Relaxed structures from a DFT study of CHCHCHCHCH adsorbed on Si-terminated Mo5Si3(110)

They can include metastable forms and reference structures, such as a clean host or a free molecule. Learned potentials proposed many of the starting structures, and made any amorphous part.

A slab (C5H5Mo30Si24), relaxed in rev-vdW-DF2 with the first 21 atoms held:
64
Lattice="10.0396 0 0 -0.743 10.012 0 0 0 22.5" pbc="T T F"
Si 9.141 0.834 6
Si 7.344 2.503 6
Si 5.547 4.172 6
Si 3.75 5.84 6
Si 1.953 7.509 6
Si 0.156 9.178 6
Mo 6.842 0.161 7.01
Mo 1.4 1.508 7.01
Mo 3.248 3.498 7.01
Mo 7.846 4.845 7.01
Mo -0.346 6.835 7.01
Mo 4.251 8.183 7.01
Si 4.121 0.834 7.129
Si 0.527 4.172 7.129
Si 6.973 7.509 7.129
Mo 8.93 2.409 8.058
Mo 5.758 2.597 8.058
Mo 5.335 5.746 8.058
Mo 2.164 5.935 8.058
Mo 1.741 9.083 8.058
Mo 8.61 9.272 8.058
Mo 5.005 0.018 9.411
Si 0.77 0.835 9.396
Si 7.466 0.832 9.381
Mo 3.225 1.657 9.446
Mo 1.423 3.342 9.44
Si 3.882 4.159 9.404
Si 7.222 4.167 9.396
Mo -0.367 5.004 9.44
Mo 7.859 6.676 9.446
Si 0.266 7.516 9.403
Si 3.632 7.515 9.375
Mo 6.093 8.33 9.411
Mo 8.94 2.419 10.723
Mo 5.722 2.626 10.748
Mo 5.365 5.742 10.743
Mo 2.155 5.924 10.709
Mo 1.736 9.112 10.742
Mo 8.642 9.238 10.748
Mo 6.853 0.172 11.735
Mo 4.269 8.201 11.717
Si 4.191 0.785 11.77
Si 0.505 4.147 11.758
Si 6.919 7.574 11.77
Mo 1.453 1.486 11.885
Mo 3.228 3.509 11.906
Mo 7.821 4.896 11.885
Mo -0.333 6.815 11.906
Si 9.136 0.85 12.748
Si 7.36 2.499 12.748
Si 3.75 5.88 12.731
Si 1.993 7.512 12.73
Si 5.541 4.184 12.83
Si 0.169 9.172 12.829
C 2.281 2.415 13.643
C 8.687 5.789 13.643
C 0.564 4.211 13.698
H -0.173 3.417 13.949
C 1.905 3.695 14.085
C -0.049 5.51 14.085
H 3.024 1.898 14.266
H 8.115 6.492 14.266
H 2.44 4.164 14.924
H 0.38 6.078 14.923

A slab (C5H5Mo30Si24), relaxed in rev-vdW-DF2 with the first 21 atoms held:
64
Lattice="10.0396 0 0 -0.743 10.012 0 0 0 22.5" pbc="T T F"
Si 9.141 0.834 6
Si 7.344 2.503 6
Si 5.547 4.172 6
Si 3.75 5.84 6
Si 1.953 7.509 6
Si 0.156 9.178 6
Mo 6.842 0.161 7.01
Mo 1.4 1.508 7.01
Mo 3.248 3.498 7.01
Mo 7.846 4.845 7.01
Mo -0.346 6.835 7.01
Mo 4.251 8.183 7.01
Si 4.121 0.834 7.129
Si 0.527 4.172 7.129
Si 6.973 7.509 7.129
Mo 8.93 2.409 8.058
Mo 5.758 2.597 8.058
Mo 5.335 5.746 8.058
Mo 2.164 5.935 8.058
Mo 1.741 9.083 8.058
Mo 8.61 9.272 8.058
Mo 5.014 0.025 9.43
Si 0.757 0.799 9.389
Si 7.501 0.828 9.378
Mo 3.231 1.644 9.424
Mo 1.405 3.35 9.405
Si 3.873 4.17 9.373
Si 7.243 4.154 9.376
Mo -0.348 4.998 9.425
Mo 7.854 6.689 9.431
Si 0.262 7.521 9.416
Si 3.613 7.525 9.382
Mo 6.092 8.32 9.425
Mo 5.729 2.591 10.707
Mo 5.376 5.766 10.715
Mo 2.176 5.903 10.718
Mo 8.946 2.436 10.766
Mo 1.769 9.082 10.797
Mo 8.564 9.244 10.827
Mo 6.769 0.151 11.701
Mo 1.445 1.608 11.684
Mo 3.242 3.493 11.726
Mo 7.861 4.868 11.721
Mo 4.339 8.205 11.733
Si 4.108 0.849 11.839
Si 0.533 4.172 11.794
Mo -0.362 6.764 11.827
Si 7.001 7.516 11.854
Si 7.268 2.504 12.722
Si 5.561 4.176 12.747
Si 3.833 5.834 12.719
Si 0.222 9.35 12.74
Si 9.136 0.893 12.825
Si 2.091 7.463 12.763
C 0.865 6.627 13.903
H 0.988 5.565 14.133
C -0.184 7.347 14.448
C -0.025 8.839 14.574
C 8.965 0.561 14.672
H 9.042 6.846 14.985
H 0.925 9.028 15.115
H 8.199 1.096 15.241
C 8.929 9.597 15.263
H 8.75 9.341 16.317

A slab (C5H5Mo30Si24), relaxed in rev-vdW-DF2 with the first 21 atoms held:
64
Lattice="10.0396 0 0 -0.743 10.012 0 0 0 22.5" pbc="T T F"
Si 9.141 0.834 6
Si 7.344 2.503 6
Si 5.547 4.172 6
Si 3.75 5.84 6
Si 1.953 7.509 6
Si 0.156 9.178 6
Mo 6.842 0.161 7.01
Mo 1.4 1.508 7.01
Mo 3.248 3.498 7.01
Mo 7.846 4.845 7.01
Mo -0.346 6.835 7.01
Mo 4.251 8.183 7.01
Si 4.121 0.834 7.129
Si 0.527 4.172 7.129
Si 6.973 7.509 7.129
Mo 8.93 2.409 8.058
Mo 5.758 2.597 8.058
Mo 5.335 5.746 8.058
Mo 2.164 5.935 8.058
Mo 1.741 9.083 8.058
Mo 8.61 9.272 8.058
Mo 5.002 0.026 9.428
Si 0.759 0.844 9.377
Si 7.458 0.876 9.385
Mo 3.238 1.657 9.437
Mo 1.408 3.364 9.427
Si 3.895 4.165 9.393
Si 7.193 4.154 9.369
Mo 9.666 4.987 9.434
Si 0.278 7.504 9.369
Si 3.629 7.514 9.369
Mo 6.089 8.348 9.415
Mo 7.838 6.7 9.489
Mo 5.356 5.802 10.737
Mo 2.123 5.949 10.71
Mo 1.749 9.093 10.722
Mo 8.58 9.218 10.713
Mo 8.965 2.406 10.785
Mo 5.764 2.603 10.854
Mo 6.833 0.07 11.701
Mo 1.437 1.54 11.717
Mo 3.183 3.49 11.734
Mo 7.928 4.802 11.719
Mo 4.254 8.212 11.718
Si 4.141 0.84 11.838
Si 0.539 4.168 11.827
Mo -0.29 6.848 11.776
Si 6.875 7.525 11.973
Si 9.143 0.729 12.729
Si 3.661 5.84 12.701
Si 0.19 9.214 12.732
Si 5.46 4.276 12.767
Si 1.972 7.547 12.8
Si 7.374 2.395 12.852
C 7.906 6.509 13.206
H 8.852 7.037 13.591
C 7.678 5.295 13.941
C 6.329 4.782 14.438
H 8.528 4.95 14.544
C 7.074 2.448 14.701
H 5.751 5.555 14.97
H 7.255 1.549 15.298
C 6.518 3.544 15.253
H 6.202 3.559 16.302

A slab (C5H5Mo30Si24), relaxed in rev-vdW-DF2 with the first 21 atoms held:
64
Lattice="10.0396 0 0 -0.743 10.012 0 0 0 22.5" pbc="T T F"
Si 9.141 0.834 6
Si 7.344 2.503 6
Si 5.547 4.172 6
Si 3.75 5.84 6
Si 1.953 7.509 6
Si 0.156 9.178 6
Mo 6.842 0.161 7.01
Mo 1.4 1.508 7.01
Mo 3.248 3.498 7.01
Mo 7.846 4.845 7.01
Mo -0.346 6.835 7.01
Mo 4.251 8.183 7.01
Si 4.121 0.834 7.129
Si 0.527 4.172 7.129
Si 6.973 7.509 7.129
Mo 8.93 2.409 8.058
Mo 5.758 2.597 8.058
Mo 5.335 5.746 8.058
Mo 2.164 5.935 8.058
Mo 1.741 9.083 8.058
Mo 8.61 9.272 8.058
Mo 5.006 0.02 9.405
Si 0.761 0.85 9.416
Si 7.502 0.855 9.389
Mo 3.232 1.646 9.425
Mo 1.409 3.354 9.431
Si 7.228 4.139 9.379
Si 3.892 4.15 9.376
Mo -0.348 4.99 9.425
Mo 7.845 6.678 9.43
Si 0.263 7.521 9.382
Si 3.627 7.51 9.373
Mo 6.099 8.337 9.424
Mo 5.339 5.776 10.707
Mo 2.147 5.893 10.715
Mo 1.773 9.075 10.719
Mo 8.954 2.456 10.827
Mo 5.731 2.579 10.766
Mo 8.613 9.244 10.796
Mo 6.744 0.108 11.683
Mo 3.225 3.481 11.721
Mo 7.849 4.919 11.702
Mo -0.362 6.746 11.733
Mo 4.255 8.189 11.726
Si 4.12 0.828 11.794
Mo 1.469 1.529 11.826
Si 6.956 7.521 11.839
Si 0.521 4.143 11.854
Si 8.972 0.754 12.738
Si 5.54 4.248 12.722
Si 3.746 5.826 12.747
Si 1.964 7.427 12.72
Si 7.283 2.503 12.824
Si 0.211 9.044 12.762
C 1.692 0.317 13.906
H 2.76 0.277 14.137
C 0.892 1.304 14.454
C 9.456 1.029 14.576
C 7.591 2.686 14.673
H 1.326 2.154 14.993
H 9.339 0.064 15.11
H 6.995 3.405 15.244
C 8.612 2.049 15.266
H 8.845 2.238 16.324

A slab (C5H5Mo30Si24), relaxed in rev-vdW-DF2 with the first 21 atoms held:
64
Lattice="10.0396 0 0 -0.743 10.012 0 0 0 22.5" pbc="T T F"
Si 9.141 0.834 6
Si 7.344 2.503 6
Si 5.547 4.172 6
Si 3.75 5.84 6
Si 1.953 7.509 6
Si 0.156 9.178 6
Mo 6.842 0.161 7.01
Mo 1.4 1.508 7.01
Mo 3.248 3.498 7.01
Mo 7.846 4.845 7.01
Mo -0.346 6.835 7.01
Mo 4.251 8.183 7.01
Si 4.121 0.834 7.129
Si 0.527 4.172 7.129
Si 6.973 7.509 7.129
Mo 8.93 2.409 8.058
Mo 5.758 2.597 8.058
Mo 5.335 5.746 8.058
Mo 2.164 5.935 8.058
Mo 1.741 9.083 8.058
Mo 8.61 9.272 8.058
Mo 5.001 0.026 9.428
Si 0.767 0.824 9.408
Si 7.495 0.835 9.394
Mo 3.217 1.655 9.442
Si 3.88 4.158 9.383
Si 7.229 4.15 9.383
Mo -0.367 5.004 9.406
Mo 7.841 6.688 9.427
Si 0.259 7.534 9.383
Si 3.633 7.508 9.371
Mo 6.088 8.331 9.431
Mo 1.397 3.368 9.471
Mo 5.711 2.599 10.732
Mo 5.341 5.748 10.732
Mo 2.155 5.904 10.701
Mo 1.783 9.064 10.736
Mo 8.959 2.435 10.788
Mo 8.607 9.27 10.823
Mo 6.736 0.143 11.716
Mo 7.853 4.873 11.725
Mo -0.376 6.73 11.714
Mo 4.271 8.213 11.724
Si 4.085 0.837 11.82
Mo 1.442 1.509 11.849
Mo 3.257 3.517 11.818
Si 6.966 7.519 11.829
Si 0.478 4.191 11.873
Si 7.274 2.496 12.738
Si 3.791 5.884 12.745
Si 1.946 7.415 12.726
Si 0.199 9.032 12.746
Si 8.977 0.824 12.797
Si 5.565 4.188 12.803
C 1.484 3.164 13.265
H 2.456 3.778 13.526
C 1.182 0.41 13.9
H 2.082 0.48 14.53
C 9.921 0.917 14.497
C 0.753 3.263 14.532
C -0.058 2.297 15.03
H 0.808 4.221 15.064
H 9.46 0.237 15.234
H 9.365 2.529 15.903
